Relaxed crystal structures

Ge3As2Se3 (P4/mmm), relaxed in r2SCAN+rVV10:
{"group": "P4/mmm", "cell": {"a": 3.83, "c": 11.348}, "sites": [["Ge", "1a", 0, 0, 0], ["Ge", "2h", 0.5, 0.5, 0.2451], ["As", "1c", 0.5, 0.5, 0], ["As", "1d", 0.5, 0.5, 0.5], ["Se", "1b", 0, 0, 0.5], ["Se", "2g", 0, 0, 0.2289]]}

Ge3As2Se3 (C2), relaxed in r2SCAN+rVV10:
{"group": "I2", "cell": {"a": 8.277, "b": 5.472, "c": 8.798, "beta": 91.22}, "sites": [["Ge", "2a", 0, 0, 0], ["Ge", "4c", 0.2022, 0.0044, 0.392], ["As", "4c", 0.0667, 0.2797, 0.2112], ["Se", "4c", 0.2935, 0.249, 0.6014], ["Se", "2b", 0.5, 0.2483, 0]]}

Ge3As2Se3 (R3m), relaxed in r2SCAN+rVV10:
{"group": "R3m", "cell": {"a": 3.818, "c": 43.835}, "sites": [["Ge", "3a", 0, 0, 0], ["Se", "3a", 0, 0, 0.3638], ["Ge", "3a", 0, 0, 0.7507], ["Se", "3a", 0, 0, 0.1148], ["Ge", "3a", 0, 0, 0.5022], ["Se", "3a", 0, 0, 0.8662], ["As", "3a", 0, 0, 0.2585], ["As", "3a", 0, 0, 0.6209]]}

Ge3As2Se3 (R-3m), no spin, relaxed in r2SCAN+rVV10:
{"group": "R-3m", "cell": {"a": 3.772, "c": 89.794}, "sites": [["Ge", "6c", 0, 0, 0.3441], ["Se", "6c", 0, 0, 0.0256], ["Se", "6c", 0, 0, 0.727], ["Ge", "6c", 0, 0, 0.4085], ["As", "6c", 0, 0, 0.0977], ["As", "6c", 0, 0, 0.7787], ["Ge", "6c", 0, 0, 0.4679], ["Se", "6c", 0, 0, 0.1494]]}

GeAsSe (Pnna), no spin, relaxed in r2SCAN+rVV10:
{"group": "Pnna", "cell": {"a": 5.085, "b": 10.188, "c": 11.907}, "sites": [["Ge", "4c", 0.25, 0, 0.7657], ["Ge", "4d", 0.2052, 0.25, 0.25], ["As", "8e", 0.4215, 0.0855, 0.3688], ["Se", "8e", 0.9284, 0.1566, 0.11]]}

Ge3As2Se3 (P1), relaxed in r2SCAN+rVV10:
{"group": "P1", "cell": {"a": 5.096, "b": 10.196, "c": 11.913, "alpha": 90.12, "beta": 90.32, "gamma": 90.2}, "sites": [["Ge", "1a", 0.75, 0, 0.234], ["Ge", "1a", 0.7479, 0.4903, 0.2647], ["Ge", "1a", 0.2601, -0.01, 0.7656], ["Ge", "1a", 0.258, 0.4907, 0.7346], ["Ge", "1a", 0.2264, 0.2384, 0.2509], ["Ge", "1a", 0.3136, 0.737, 0.2496], ["Ge", "1a", 0.804, 0.7402, 0.7508], ["Ge", "1a", 0.7142, 0.2403, 0.7485], ["Ge", "1a", 0.461, 0.0887, 0.3865], ["Se", "1a", 0.1046, 0.9067, 0.3589], ["As", "1a", 0.0749, 0.5792, 0.1315], ["As", "1a", 0.4155, 0.409, 0.1302], ["As", "1a", 0.587, 0.9037, 0.6314], ["As", "1a", 0.9303, 0.0747, 0.631], ["As", "1a", 0.9305, 0.4049, 0.8682], ["As", "1a", 0.5891, 0.5756, 0.8691], ["Se", "1a", 0.9653, 0.1381, 0.1061], ["Se", "1a", 0.5917, 0.8322, 0.1132], ["Se", "1a", 0.5706, 0.6423, 0.3937], ["Se", "1a", 0.9177, 0.3262, 0.3835], ["Se", "1a", 0.0851, 0.8332, 0.8902], ["Se", "1a", 0.444, 0.1463, 0.8893], ["Se", "1a", 0.432, 0.3335, 0.6101], ["Se", "1a", 0.077, 0.6465, 0.6104]]}

Ge3As2Se3 (P2), relaxed in r2SCAN+rVV10:
{"group": "P2", "cell": {"a": 4.807, "b": 6.278, "c": 7.119, "beta": 99.53}, "sites": [["Ge", "1c", 0.5, 0.97, 0], ["Ge", "2e", 0.1373, 0.0127, 0.3651], ["As", "2e", 0.8545, 0.2398, 0.1256], ["Se", "2e", 0.3613, 0.7298, 0.2283], ["Se", "1d", 0.5, 0.2579, 0.5]]}

Ge3As2Se3 (Cm), relaxed in r2SCAN+rVV10:
{"group": "Cm", "cell": {"a": 20.679, "b": 3.809, "c": 6.491, "beta": 122.5}, "sites": [["As", "2a", 0.0605, 0, 0.0223], ["As", "2a", 0.9417, 0, 1.0256], ["Ge", "2a", 0.626, 0, 0.3034], ["Ge", "2a", 0.4722, 0, 0.3033], ["Se", "2a", 0.6024, 0, 0.6228], ["Se", "2a", 0.7603, 0, 0.5306], ["Ge", "2a", 0.7936, 0, 0.2205], ["Se", "2a", 0.3926, 0, 0.4691]]}

Ge3As2Se3 (P-1), relaxed in r2SCAN+rVV10:
{"group": "P-1", "cell": {"a": 5.091, "b": 10.201, "c": 23.843, "alpha": 90.04, "beta": 90.23, "gamma": 90.18}, "sites": [["Ge", "2i", 0.7398, 0.0096, 0.3667], ["Ge", "2i", 0.7406, 0.4986, 0.3817], ["Ge", "2i", 0.2189, 0.247, 0.3745], ["Ge", "2i", 0.3054, 0.7457, 0.3749], ["Ge", "2i", 0.4502, 0.0974, 0.4431], ["Se", "2i", 0.094, 0.916, 0.429], ["As", "2i", 0.0682, 0.5885, 0.3154], ["As", "2i", 0.4087, 0.4181, 0.3143], ["Se", "2i", 0.9538, 0.148, 0.3026], ["Se", "2i", 0.5814, 0.8422, 0.3065], ["Se", "2i", 0.5646, 0.6505, 0.4465], ["Se", "2i", 0.9129, 0.3355, 0.4413], ["Ge", "2i", 0.2525, 0.0003, 0.1324], ["Ge", "2i", 0.2514, 0.5002, 0.1168], ["Ge", "2i", 0.7969, 0.75, 0.1244], ["Ge", "2i", 0.7077, 0.2502, 0.1247], ["As", "2i", 0.5798, 0.9147, 0.0653], ["As", "2i", 0.9228, 0.0858, 0.0653], ["As", "2i", 0.9236, 0.4153, 0.1841], ["As", "2i", 0.5817, 0.5858, 0.1839], ["Se", "2i", 0.0747, 0.8435, 0.1944], ["Se", "2i", 0.4342, 0.156, 0.1946], ["Se", "2i", 0.4289, 0.3435, 0.055], ["Se", "2i", 0.0728, 0.6564, 0.0547]]}

Ge3As2Se3 (P21), relaxed in r2SCAN+rVV10:
{"group": "P2_1", "cell": {"a": 5.095, "b": 10.186, "c": 23.858, "beta": 90.34}, "sites": [["Ge", "2a", 0.5051, 0.01, 0.9931], ["Ge", "2a", 0.9625, 0.2462, -0.0001], ["Ge", "2a", 0.2198, 0.1074, 0.0682], ["Se", "2a", 0.8585, 0.9234, 0.0559], ["Se", "2a", 0.7198, 0.1431, 0.9265], ["Se", "2a", 0.3554, 0.8348, 0.9357], ["Ge", "2a", 0.4999, 0.0003, 0.4923], ["Ge", "2a", 0.9552, 0.2503, 0.5001], ["As", "2a", 0.173, 0.0856, 0.5593], ["As", "2a", 0.8305, 0.9148, 0.5593], ["Se", "2a", 0.6769, 0.1569, 0.4303], ["Se", "2a", 0.3198, 0.8438, 0.4302], ["Ge", "2a", -0.0069, 0.0006, 0.2585], ["Ge", "2a", -0.0091, 0.5018, 0.243], ["Ge", "2a", 0.5362, 0.7511, 0.2512], ["Ge", "2a", 0.4467, 0.2511, 0.2501], ["As", "2a", 0.3199, 0.9151, 0.1914], ["As", "2a", 0.6629, 0.0858, 0.1914], ["As", "2a", 0.6639, 0.4153, 0.3097], ["As", "2a", 0.3216, 0.5863, 0.3103], ["Se", "2a", 0.8173, 0.844, 0.3207], ["Se", "2a", 0.1748, 0.1573, 0.3203], ["Se", "2a", 0.1652, 0.3446, 0.1808], ["Se", "2a", 0.8068, 0.6571, 0.1809]]}

Ge3As2Se3 (P21), relaxed in r2SCAN+rVV10:
{"group": "P2_1", "cell": {"a": 6.666, "b": 6.34, "c": 9.919, "beta": 108.27}, "sites": [["Ge", "2a", 0.2417, 0, 0.7955], ["Ge", "2a", 0.438, 0.0067, 0.197], ["Ge", "2a", 0.0236, -0.0008, 0.3965], ["Se", "2a", 0.6383, 0.3636, 0.6024], ["As", "2a", 0.2284, 0.3861, 0.8297], ["Se", "2a", 0.8358, 0.3687, 0.0002], ["Se", "2a", 0.419, 0.3822, 0.2025], ["As", "2a", 0.0723, 0.3849, 0.3962]]}

Ge3As2Se3 (P2), relaxed in r2SCAN+rVV10:
{"group": "P2", "cell": {"a": 10.196, "b": 5.096, "c": 23.816, "beta": 90.14}, "sites": [["Ge", "2e", 0.7605, 0.4733, 0.9923], ["Ge", "1a", 0, 0.9729, 0], ["Ge", "1c", 0.5, 0.0634, 0], ["Ge", "2e", 0.8422, 0.1773, 0.0689], ["Se", "2e", 0.6627, 0.8294, 0.0539], ["Se", "2e", 0.9054, 0.6832, 0.9305], ["Se", "2e", 0.5972, 0.3172, 0.9291], ["Ge", "2e", 0.75, 0.5, 0.4923], ["Ge", "1b", 0, 0.9548, 0.5], ["Ge", "1d", 0.5, 0.0448, 0.5], ["As", "2e", 0.8358, 0.171, 0.5594], ["As", "2e", 0.665, 0.8288, 0.5594], ["Se", "2e", 0.9062, 0.6782, 0.4301], ["Se", "2e", 0.5931, 0.3216, 0.4301], ["Ge", "2e", 0.7494, -0.0025, 0.258], ["Ge", "2e", 0.2501, -0.0021, 0.2428], ["Ge", "2e", 0.5, 0.5423, 0.2513], ["Ge", "2e", -0.0001, 0.4531, 0.2496], ["As", "2e", 0.6628, 0.3267, 0.191], ["As", "2e", 0.8337, 0.6688, 0.1907], ["As", "2e", 0.1638, 0.6691, 0.3096], ["As", "2e", 0.3348, 0.327, 0.3102], ["Se", "2e", 0.5936, 0.8221, 0.3207], ["Se", "2e", 0.9066, 0.1778, 0.3197], ["Se", "2e", 0.0941, 0.1758, 0.1801], ["Se", "2e", 0.4064, 0.8171, 0.1809]]}

Ge3As2Se3 (R-3m), relaxed in r2SCAN+rVV10:
{"group": "R-3m", "cell": {"a": 11.214, "c": 22.532}, "sites": [["Ge", "36i", 0.0005, 0.3288, 0.279], ["As", "6c", 0, 0, 0.2913], ["As", "18h", 0.1064, 0.8936, 0.2268], ["Se", "18h", 0.1027, 0.8973, 0.9132], ["Se", "18h", 0.109, 0.891, 0.5726]]}
